Relaxed structures from a DFT study of a vacancy of Si in ZrSiO4 (I41/amd)

They can include metastable forms and reference structures, such as a clean host or a free molecule. Learned potentials proposed many of the starting structures, and made any amorphous part.

A periodic cell (O120Si29Zr30, charge -1, net moment 1 μB), relaxed in HSEsol:
179
Lattice="-9.8606 3.2869 -8.9047 3.2869 9.8606 8.9047 9.8606 -3.2869 -8.9047" pbc="T T T"
O -0.02 1.215 -15.919
Si -0.002 0.006 -14.849
O 1.211 3.268 -14.418
O 1.2 0.02 -13.762
Si -0.009 3.309 -13.35
Zr 3.277 0.024 -13.337
O -3.295 2.054 -13.17
O 3.313 2.094 -12.913
O -0.028 2.1 -12.274
O 0.127 4.513 -12.28
O -2.46 4.082 -11.973
Zr -0.017 0.008 -11.885
Si 3.328 3.306 -11.852
O 2.074 0.017 -11.452
O 2.101 6.587 -11.455
O 4.495 0.005 -11.449
O -2.044 3.557 -10.87
O 2.124 3.291 -10.776
O 4.528 3.298 -10.769
O -4.561 3.273 -10.625
Si 3.284 0.007 -10.379
Zr -6.455 3.28 -10.358
Zr 0.077 3.291 -10.392
Si 3.311 6.571 -10.384
O 6.574 -1.233 -9.983
O 0.014 1.213 -9.981
O 6.578 1.186 -9.977
O 0.019 5.368 -9.983
O -3.233 1.207 -9.322
O 3.29 1.214 -9.306
O -3.272 5.399 -9.307
O 3.308 5.359 -9.313
O 3.302 7.776 -9.313
Zr -3.415 3.301 -9.02
Si 0.013 0.002 -8.91
Si 6.578 -0.027 -8.907
Zr 3.306 3.285 -8.871
Si 0.006 6.571 -8.905
O -1.217 3.277 -8.583
O -7.817 3.297 -8.46
O 1.215 3.295 -8.479
O 5.379 3.196 -8.412
O -5.394 3.304 -8.362
O 5.359 -0.024 -7.851
O 7.796 -0.02 -7.852
O 1.223 0.005 -7.837
O -1.211 6.585 -7.846
O 1.218 6.56 -7.84
O 5.37 6.559 -7.819
Si -0.05 3.289 -7.46
Zr 3.303 0.005 -7.407
Si -6.638 3.306 -7.372
Zr -3.286 6.561 -7.418
Zr 3.285 6.581 -7.416
Si 6.584 3.189 -7.327
O -3.3 2.063 -6.998
O 3.277 2.082 -6.991
O -3.299 4.515 -7.001
O 3.304 4.499 -6.997
O 3.294 8.647 -7.002
O 6.58 -2.142 -6.505
O -0.032 2.081 -6.378
O -0.044 4.493 -6.373
O 0.01 8.6 -6.379
O -6.632 4.515 -6.303
O 6.587 4.473 -6.327
O 6.582 2.041 -6.145
Si -3.305 3.291 -5.958
Zr 6.575 6.603 -5.953
Zr 6.584 -0.195 -5.918
Zr 0.018 0.008 -5.942
Si 3.29 3.292 -5.922
Zr -6.578 6.587 -5.921
Zr -0.007 6.576 -5.918
O 2.1 -0.005 -5.519
O 4.515 0.057 -5.521
O 8.662 0.065 -5.535
O -4.502 6.585 -5.505
O -2.085 6.573 -5.52
O 2.081 6.555 -5.522
O 4.502 6.57 -5.515
O -4.512 3.296 -4.871
O -2.095 3.288 -4.873
O 2.071 3.298 -4.865
O 4.505 3.297 -4.853
O -2.08 9.842 -4.88
O 2.08 9.86 -4.877
O 8.661 3.279 -4.85
Zr -0.018 3.291 -4.472
Zr -0.002 9.975 -4.479
Si 3.316 0.002 -4.438
Zr 6.586 3.418 -4.42
Si -3.287 6.58 -4.439
Si 3.287 6.568 -4.449
O 0.015 1.218 -4.059
O 6.564 5.407 -4.05
O -0.011 5.355 -4.028
O -6.557 7.798 -4.021
O -0.007 7.778 -4.04
O 6.569 7.808 -4.037
O -3.29 1.212 -3.4
O 3.295 1.224 -3.386
O -3.284 5.365 -3.37
O 3.294 5.36 -3.376
O 9.864 5.365 -3.397
O -3.281 7.782 -3.363
O 3.285 7.783 -3.384
Si 0.024 0.011 -2.977
Zr -3.29 3.285 -2.979
Zr 3.271 3.27 -2.955
Zr 9.894 3.288 -2.964
Si -0.006 6.584 -2.969
Si 6.568 6.616 -2.962
Zr -3.263 9.869 -2.968
O -1.215 3.285 -2.562
O 1.203 3.297 -2.558
O 5.391 3.259 -2.593
O 7.787 3.347 -2.568
O -5.346 9.851 -2.553
O -1.213 9.87 -2.552
O 1.22 9.871 -2.561
O 1.209 0.006 -1.896
O -1.208 6.568 -1.875
O 1.207 6.572 -1.896
O 5.357 6.588 -1.903
O 7.783 6.584 -1.916
Si -0.006 3.294 -1.488
Si 6.578 3.291 -1.488
Zr 3.277 6.579 -1.486
Zr 9.872 6.562 -1.515
Si 0.006 9.875 -1.5
Zr -3.27 6.552 -1.448
O 3.287 2.098 -1.064
O 3.301 4.507 -1.065
O 9.873 4.483 -1.089
O 3.293 8.654 -1.075
O -3.3 11.042 -1.063
O -3.274 8.612 -1.032
O -0.004 2.085 -0.42
O 0.002 4.504 -0.415
O 6.543 4.514 -0.437
O 6.568 8.649 -0.417
O -0.01 8.655 -0.425
Zr 0.02 0.004 -0.033
Si 3.288 3.297 0.01
Zr -0.001 6.581 0.011
Zr 6.573 6.572 -0.003
Si -3.284 9.844 0.007
O 8.649 6.491 0.362
O 11.082 6.492 0.355
O 2.076 6.583 0.415
O 4.494 6.578 0.413
O -2.074 6.482 0.488
O 2.076 3.303 1.076
O 4.491 3.291 1.089
O 2.093 9.849 1.066
O -2.076 9.874 1.081
Si 9.869 6.466 1.413
Zr -0.002 3.293 1.487
Si 3.287 6.58 1.485
Zr 0.016 9.886 1.47
O 0.033 5.374 1.907
O 6.564 5.363 1.886
O -0.01 7.794 1.901
O 6.593 7.782 1.894
O 3.28 5.374 2.56
O 3.297 7.792 2.551
O -3.346 11.948 2.592
Si 0.01 6.585 2.973
Si 6.575 6.568 2.962
O -1.217 9.856 3.383
O 1.218 9.859 3.373
O 1.222 6.603 4.04
O 5.363 6.571 4.029
Si 0.005 9.863 4.436
Zr 3.304 6.589 4.455
O 3.304 8.66 4.855
O 6.584 8.637 5.51
O 2.076 9.87 6.969

A periodic cell (O120Si29Zr30, charge -4), relaxed in HSEsol:
179
Lattice="-9.8606 3.2869 -8.9047 3.2869 9.8606 8.9047 9.8606 -3.2869 -8.9047" pbc="T T T"
O 0.016 1.222 -15.944
Si 0.007 0.012 -14.868
O 1.216 3.285 -14.427
O 1.229 0.01 -13.819
Si 0.002 3.298 -13.361
Zr 3.257 -0.004 -13.338
O -3.292 2.126 -12.951
O 3.29 2.081 -12.94
O 0.012 2.101 -12.29
O 0.008 4.51 -12.293
Si -3.291 3.301 -11.852
Si 3.286 3.287 -11.868
O 2.089 0.006 -11.474
O 4.506 -0.003 -11.439
O 2.066 6.576 -11.439
O -4.52 3.323 -10.815
O -2.063 3.324 -10.814
O 2.077 3.298 -10.798
O 4.494 3.276 -10.798
Si 3.273 0.002 -10.395
Zr -6.561 3.267 -10.386
Zr -0.021 3.273 -10.39
Si 3.298 6.571 -10.395
O 6.575 -1.212 -9.967
O 0.035 1.232 -9.961
O 6.564 1.208 -9.977
O 0.007 5.365 -9.977
O 3.281 1.211 -9.318
O -3.295 5.376 -9.302
O 3.291 5.362 -9.318
O 3.284 7.783 -9.325
O -3.287 1.307 -9.23
Si 0.013 0.003 -8.924
Si 6.567 0.005 -8.902
Zr -3.29 3.155 -8.869
Zr 3.286 3.287 -8.907
Si 0.004 6.569 -8.902
O -7.798 3.296 -8.483
O -5.389 3.299 -8.486
O -1.188 3.306 -8.483
O 1.226 3.302 -8.476
O 5.345 3.271 -8.476
O 1.229 0.004 -7.849
O 5.351 0.015 -7.845
O 7.78 0.011 -7.841
O -1.209 6.562 -7.841
O 1.221 6.558 -7.845
O 5.342 6.569 -7.849
Zr 3.276 -0.006 -7.423
Si -6.586 3.29 -7.415
Si 0.009 3.301 -7.414
Si 6.562 3.273 -7.414
Zr -3.284 6.545 -7.438
Zr 3.295 6.58 -7.423
O 3.279 2.077 -7.004
O -3.299 4.517 -6.957
O 3.293 4.496 -7.004
O 3.305 8.654 -7.033
O -3.294 2.072 -6.922
O 6.568 -2.035 -6.391
O 0.004 8.608 -6.391
O 0.012 2.091 -6.342
O 6.566 2.066 -6.341
O -6.573 4.504 -6.349
O 0.006 4.507 -6.341
O 6.56 4.482 -6.342
Zr 6.571 -0.036 -5.924
Si -3.301 3.294 -5.908
Si 3.286 3.287 -5.936
Zr -6.575 6.573 -5.936
Zr 0.001 6.609 -5.924
Zr 6.608 6.572 -5.947
O 2.065 0.006 -5.53
O 4.482 0.013 -5.529
O 8.653 0.009 -5.526
O -4.505 6.575 -5.523
O -2.082 6.564 -5.526
O 2.09 6.561 -5.529
O 4.507 6.567 -5.53
O 2.076 3.294 -4.867
O 4.495 3.279 -4.867
O -2.073 9.854 -4.95
O 2.071 9.866 -4.95
O -4.51 3.303 -4.832
O -2.082 3.306 -4.839
O 8.653 3.267 -4.838
Si 3.272 0.01 -4.458
Si -3.291 6.562 -4.456
Si 3.3 6.563 -4.457
Zr -0.007 3.296 -4.448
Zr 6.579 3.277 -4.448
Zr -0.001 9.86 -4.141
O 0.014 1.222 -4.026
O 6.568 1.23 -4.023
O 0.003 5.343 -4.023
O 6.557 5.351 -4.026
O 0.003 7.734 -4.047
O -6.58 7.779 -4.035
O 6.561 7.781 -4.031
O -3.288 1.205 -3.381
O 3.27 1.227 -3.395
O 3.301 5.346 -3.395
O -3.297 5.35 -3.388
O 9.86 5.368 -3.381
O -3.301 7.759 -3.385
O 3.305 7.761 -3.388
Si 0.004 0.005 -2.969
Zr -3.293 3.281 -2.963
Zr 3.286 3.287 -2.964
Zr 9.864 3.292 -2.963
Si 6.568 6.568 -2.969
Zr -3.156 9.858 -3.002
Zr 3.154 9.862 -3.002
Si 0.002 6.56 -2.947
O 1.21 3.292 -2.553
O 5.361 3.282 -2.553
O -5.378 9.854 -2.569
O -1.308 9.861 -2.641
O 1.306 9.859 -2.641
O -1.211 3.285 -2.546
O 7.782 3.288 -2.546
O 1.207 0.008 -1.894
O -1.226 6.536 -1.909
O 1.231 6.537 -1.91
O 5.365 6.565 -1.894
O 7.784 6.576 -1.904
Si 0.001 3.299 -1.476
Si 6.571 3.274 -1.476
Zr -3.269 6.587 -1.485
Zr 3.272 6.593 -1.481
Zr 9.86 6.573 -1.483
O 3.275 2.078 -1.073
O 3.297 4.495 -1.073
O 9.857 4.498 -1.062
O -3.324 8.628 -1.057
O 3.323 8.635 -1.057
O -3.325 11.086 -1.057
O -0.004 2.067 -0.433
O 0.006 4.484 -0.397
O 6.575 4.507 -0.433
O 6.574 8.651 -0.421
O -0.002 8.553 -0.325
Zr -0.007 0.004 -0.004
Si 3.286 3.287 -0.004
Zr 6.578 6.569 -0.004
Zr 0.001 6.705 0.036
Si -3.302 9.857 -0.019
O -2.101 6.554 0.421
O 2.1 6.561 0.419
O 4.509 6.564 0.422
O 8.654 6.573 0.415
O 11.065 6.573 0.415
O 2.08 3.282 1.068
O 4.492 3.291 1.068
O -2.128 9.857 1.08
O 2.126 9.864 1.08
Zr -0.001 9.86 1.174
Zr -0.005 3.315 1.467
Si 3.297 6.57 1.49
Si 9.859 6.573 1.517
O 0.009 5.343 1.948
O 6.556 5.351 1.865
O 6.553 7.78 1.872
O 0.005 7.788 1.983
O 3.284 5.356 2.556
O 3.295 7.779 2.559
O -3.297 11.941 2.559
Si 6.565 6.561 2.942
Si 0.011 6.566 2.997
Zr 3.25 9.862 2.958
O -1.254 9.856 3.425
O 1.251 9.865 3.425
O 5.343 6.563 3.99
O 1.221 6.557 4.073
Si -0.001 9.86 4.421
Zr 3.314 6.577 4.472
O 3.297 8.653 4.874
O 6.553 8.673 5.517
O 2.074 9.858 7
